Relaxed structures from a DFT study of these cases:
- the sublimation Ga2(dmae)2Cl4(s) → Ga2(dmae)2Cl4(g); molecular crystal, 2 formula units per primitive cell
- the sublimation 1/2 Ga2(dmae)2Cl4(s) → GaC4Cl2H10NO(g); molecular crystal, 2 formula units per primitive cell
- gaseous Ga2(dmae)2Cl4 in the saturated vapor over solid Ga2(dmae)2Cl4; molecular crystal, 2 formula units per primitive cell
- gaseous GaC4Cl2H10NO in the saturated vapor over solid Ga2(dmae)2Cl4; molecular crystal, 2 formula units per primitive cell
- gaseous GaC4Cl2H10NO, the monomer of Ga2(dmae)2Cl4; 2 formula units per primitive cell

They can include metastable forms, forms that only their symmetry keeps from distorting, and reference structures, such as a clean host or a free molecule. Many lattices were held, and may come from another functional.

The crystal (GaC4Cl2H10NO), relaxed in rev-vdW-DF2 with the lattice free:
{"group": "P2_1/c", "cell": {"a": 6.719, "b": 10.243, "c": 13.582, "beta": 117.61}, "sites": [["C", "4e", 0.0262, 0.6879, 0.6249], ["C", "4e", 0.1868, 0.0516, 0.3784], ["C", "4e", 0.3107, 0.1794, 0.4242], ["C", "4e", 0.3237, 0.1306, 0.036], ["Cl", "4e", 0.0906, 0.7128, 0.3949], ["Cl", "4e", 0.4014, 0.086, 0.7204], ["Ga", "4e", 0.0975, 0.1314, 0.563], ["H", "4e", 0.0163, 0.1278, 0.8203], ["H", "4e", 0.0367, 0.0659, 0.2974], ["H", "4e", 0.1146, 0.629, 0.59], ["H", "4e", 0.1365, 0.7318, 0.1735], ["H", "4e", 0.2314, 0.0782, 0.0725], ["H", "4e", 0.2991, 0.5181, 0.8666], ["H", "4e", 0.3322, 0.2343, 0.3598], ["H", "4e", 0.36, 0.0636, 0.9828], ["H", "4e", 0.478, 0.1607, 0.4941], ["H", "4e", 0.4816, 0.1687, 0.1026], ["N", "4e", 0.1836, 0.2402, 0.9678], ["O", "4e", 0.1232, 0.0034, 0.4586]]}

A free molecule (8 C, 4 Cl, 2 Ga, 20 H, 2 N and 2 O atoms), relaxed in rev-vdW-DF2:
38
pbc="F F F"
H -1.639 -1.767 -2.136
H -1.581 -0.063 -2.674
H 1.638 1.694 2.143
H 1.538 0.013 2.743
H 1.576 -3.733 -1.341
H -0.11 -3.17 -1.301
H 0.572 -3.82 -2.833
H 2.881 -0.955 -3.272
H 3.29 -2.426 -2.345
H 2.437 -2.578 -3.92
H -1.513 3.725 1.278
H 0.157 3.114 1.263
H -0.514 3.826 2.772
H -2.905 1.041 3.281
H -3.269 2.492 2.304
H -2.422 2.671 3.881
H 0.697 -0.213 -3.416
H -0.036 -1.748 -3.991
H -0.744 0.245 3.462
H 0.028 1.776 3.995
Cl 2.548 1.036 -1.369
Cl 2.435 -2.05 0.744
Cl -2.622 -1.012 1.429
Cl -2.407 2.011 -0.759
O -0.527 -0.496 -0.94
O 0.497 0.406 0.993
C -0.988 -0.878 -2.227
C 0.965 0.825 2.264
C 0.792 -3.234 -1.922
C 2.544 -1.965 -3.007
C -0.746 3.221 1.877
C -2.54 2.032 2.986
C 0.24 -1.161 -3.094
C -0.259 1.17 3.115
N 1.258 -1.879 -2.29
N -1.251 1.89 2.282
Ga 1.359 -0.595 -0.503
Ga -1.378 0.557 0.531

A free molecule (8 C, 4 Cl, 2 Ga, 20 H, 2 N and 2 O atoms), relaxed in rev-vdW-DF2:
38
pbc="F F F"
H -1.587 -1.293 -2.123
H -1.312 0.175 -3.105
H 1.589 2.1 2.111
H 1.788 0.346 2.399
H 1.194 -3.565 -0.872
H -0.374 -2.738 -1.012
H 0.207 -3.774 -2.364
H 2.988 -1.464 -3.215
H 3.121 -2.761 -1.994
H 2.3 -3.094 -3.56
H -1.868 3.699 1.616
H -0.118 3.395 1.514
H -0.875 3.686 3.119
H -2.749 0.496 3.071
H -3.371 2.019 2.375
H -2.531 2.046 3.965
H 0.958 -0.456 -3.657
H -0.019 -1.939 -3.925
H -0.482 0.05 3.117
H 0.037 1.562 3.935
Cl 2.95 0.938 -1.689
Cl 2.401 -1.732 0.8
Cl -2.173 -1.105 0.904
Cl -2.508 2.26 -0.714
O -0.289 0.107 -1.306
O 0.677 0.868 0.724
C -0.826 -0.557 -2.439
C 1.079 1.121 2.066
C 0.512 -3.068 -1.571
C 2.482 -2.334 -2.779
C -1.016 3.23 2.123
C -2.562 1.571 2.967
C 0.342 -1.223 -3.163
C -0.165 1.092 2.954
N 1.207 -1.905 -2.172
N -1.281 1.78 2.262
Ga 1.5 -0.333 -0.664
Ga -1.226 0.802 0.302

A free molecule (4 C, 2 Cl, 1 Ga, 10 H, 1 N and 1 O atoms), relaxed in rev-vdW-DF2:
19
pbc="F F F"
H 0.627 -1.844 -1.538
H -1.083 -2.337 -1.563
H 1.99 1.199 0.328
H 1.885 -0.218 -0.741
H 1.318 1.381 -1.334
H -1.601 1.472 0.925
H 0 2.186 1.257
H -0.732 2.371 -0.372
H -1.834 -0.268 -0.564
H -0.737 0.195 -1.909
Cl -1.502 -0.615 2.953
Cl 2.089 -0.953 2.468
O -0.217 -2.315 0.311
C -0.333 -1.765 -0.987
C 1.391 0.718 -0.455
C -0.619 1.696 0.493
C -0.794 -0.304 -0.924
N 0.034 0.436 0.074
Ga 0.119 -1.033 1.577
